Relaxed structures: R32 Ni3Se2(10-11) on Fm-3m Cu(110)

3 cells of Ni3Se2(10-11) on 6 of Cu(110), with [01-1-1] along [1-1-2]; the film is strained by +4.4% and −1.7% in the plane and −1.0% along its normal. The learned potential PET-MAD placed the film on the substrate, for up to three pairs of terminations. DFT then relaxed up to 6 Å on each side of the interface, with the rest of the substrate held and the rest of the film rigid, and the same atoms of each slab alone.

The interface (60 Cu, 27 Ni and 18 Se atoms), relaxed in r2SCAN+rVV10:
105
Lattice="2.5239 3.5694 0 -10.0957 7.1388 0 0 0 38.4" pbc="T T F"
Cu -1.258 1.783 7.465
Cu -6.306 5.352 7.465
Cu -3.782 5.352 7.465
Cu -1.258 5.352 7.465
Cu -8.83 8.921 7.465
Cu -6.306 8.921 7.465
Cu -5.044 3.568 8.6
Cu -2.52 3.568 8.6
Cu 0.004 3.568 8.6
Cu -10.092 7.137 8.6
Cu -7.568 7.137 8.6
Cu -5.044 7.137 8.6
Cu -1.257 1.785 9.897
Cu -6.305 5.354 9.897
Cu -3.781 5.354 9.897
Cu -1.257 5.354 9.897
Cu -8.829 8.924 9.897
Cu -6.305 8.924 9.897
Cu 0.001 0 11.132
Cu -5.046 3.569 11.132
Cu -2.523 3.569 11.132
Cu 0.001 3.569 11.132
Cu -7.57 7.139 11.132
Cu -5.046 7.139 11.132
Cu -1.262 1.785 12.371
Cu 1.262 1.785 12.371
Cu -6.31 5.354 12.371
Cu -3.786 5.354 12.371
Cu -1.262 5.354 12.371
Cu -6.31 8.924 12.371
Cu -0.004 0.008 13.627
Cu -2.518 3.559 13.624
Cu -7.573 7.14 13.62
Cu -5.047 7.138 13.638
Cu -2.525 7.131 13.614
Cu 0.003 3.564 13.651
Cu -1.262 1.786 14.916
Cu 1.26 1.787 14.876
Cu -6.308 5.35 14.883
Cu -3.792 5.341 14.853
Cu -1.25 5.334 14.866
Cu -6.311 8.927 14.852
Cu -0.006 0.006 16.123
Cu -2.53 3.567 16.121
Cu -7.564 7.135 16.105
Cu -2.528 7.107 16.079
Cu 0.017 3.556 16.21
Cu -5.044 7.139 16.159
Cu -6.281 8.91 17.336
Cu -6.287 5.344 17.41
Cu -3.837 5.344 17.368
Cu -1.243 5.327 17.366
Cu -8.825 8.916 17.405
Cu -1.273 1.796 17.49
Cu -2.576 7.073 18.476
Cu -7.503 7.163 18.539
Cu -7.498 10.638 18.539
Cu -2.553 3.659 18.564
Cu -5.035 7.108 18.726
Cu -0.037 3.539 18.785
Ni -5.16 5.082 20.329
Se -7.495 5.341 20.415
Ni -1.736 2.601 20.528
Se -4.057 2.972 20.522
Se 1.691 4.093 20.603
Ni -8.611 7.375 20.604
Ni -6.195 7.132 21.348
Ni -2.803 4.738 21.432
Ni 0.511 2.317 21.562
Ni -6.604 4.761 22.497
Se -4.513 5.957 22.511
Ni -3.258 2.352 22.607
Se -1.157 3.568 22.633
Se -7.847 8.278 22.615
Ni -7.479 10.636 22.642
Se 1.682 4.13 24.648
Ni -5.195 5.059 24.608
Se -1.692 6.519 24.632
Se -5.02 8.868 24.601
Ni -1.847 2.66 24.662
Ni -8.561 7.398 24.659
Ni 0.468 2.333 25.662
Ni -2.897 4.713 25.662
Ni -6.262 7.092 25.662
Ni -3.313 2.359 26.701
Se -1.185 3.566 26.737
Ni -6.679 4.738 26.701
Se -4.55 5.946 26.737
Ni -10.044 7.118 26.701
Se -7.915 8.325 26.737
Ni -1.863 2.684 28.751
Se 1.611 4.11 28.753
Ni -5.229 5.064 28.751
Se -1.755 6.49 28.753
Ni -8.594 7.443 28.751
Se -5.12 8.869 28.753
Ni 0.373 2.297 29.833
Ni -2.993 4.677 29.833
Ni -6.358 7.056 29.833
Ni -0.79 5.71 30.661
Ni -4.155 8.09 30.661
Ni -7.52 10.47 30.661
Se -1.359 3.462 30.985
Se -4.724 5.841 30.985
Se -8.09 8.221 30.985

The strained slab of R32 Ni3Se2(10-11) alone (27 Ni and 18 Se atoms), relaxed in r2SCAN+rVV10:
45
Lattice="2.5239 3.5694 0 -10.0957 7.1388 0 0 0 24" pbc="T T F"
Se -0.609 0.475 6.707
Se -3.974 2.854 6.707
Se -7.34 5.234 6.707
Ni -1.718 2.453 7.004
Ni -5.084 4.832 7.005
Ni -8.449 7.212 7.005
Ni 0.621 2.29 7.808
Ni -2.744 4.67 7.808
Ni -6.109 7.049 7.808
Ni -3.272 2.349 8.891
Se -1.057 3.544 8.927
Ni -6.638 4.728 8.891
Se -4.422 5.923 8.928
Ni -10.003 7.108 8.891
Se -7.787 8.303 8.927
Ni -1.82 2.655 10.947
Se 1.711 4.121 10.947
Ni -5.185 5.035 10.947
Se -1.654 6.501 10.947
Ni -8.55 7.414 10.947
Se -5.019 8.88 10.947
Ni 0.492 2.328 11.977
Ni -2.873 4.708 11.977
Ni -6.238 7.087 11.977
Ni -3.289 2.353 13.016
Ni -6.655 4.733 13.016
Ni -10.02 7.112 13.016
Se -1.161 3.561 13.052
Se -4.526 5.941 13.052
Se -7.891 8.32 13.052
Ni -1.839 2.679 15.066
Se 1.634 4.105 15.068
Ni -5.205 5.058 15.066
Se -1.731 6.484 15.068
Ni -8.57 7.438 15.066
Se -5.096 8.864 15.068
Ni 0.397 2.292 16.148
Ni -2.969 4.672 16.148
Ni -6.334 7.051 16.148
Ni -0.766 5.705 16.977
Ni -4.131 8.085 16.977
Ni -7.496 10.464 16.977
Se -1.335 3.456 17.301
Se -4.701 5.836 17.301
Se -8.066 8.216 17.301
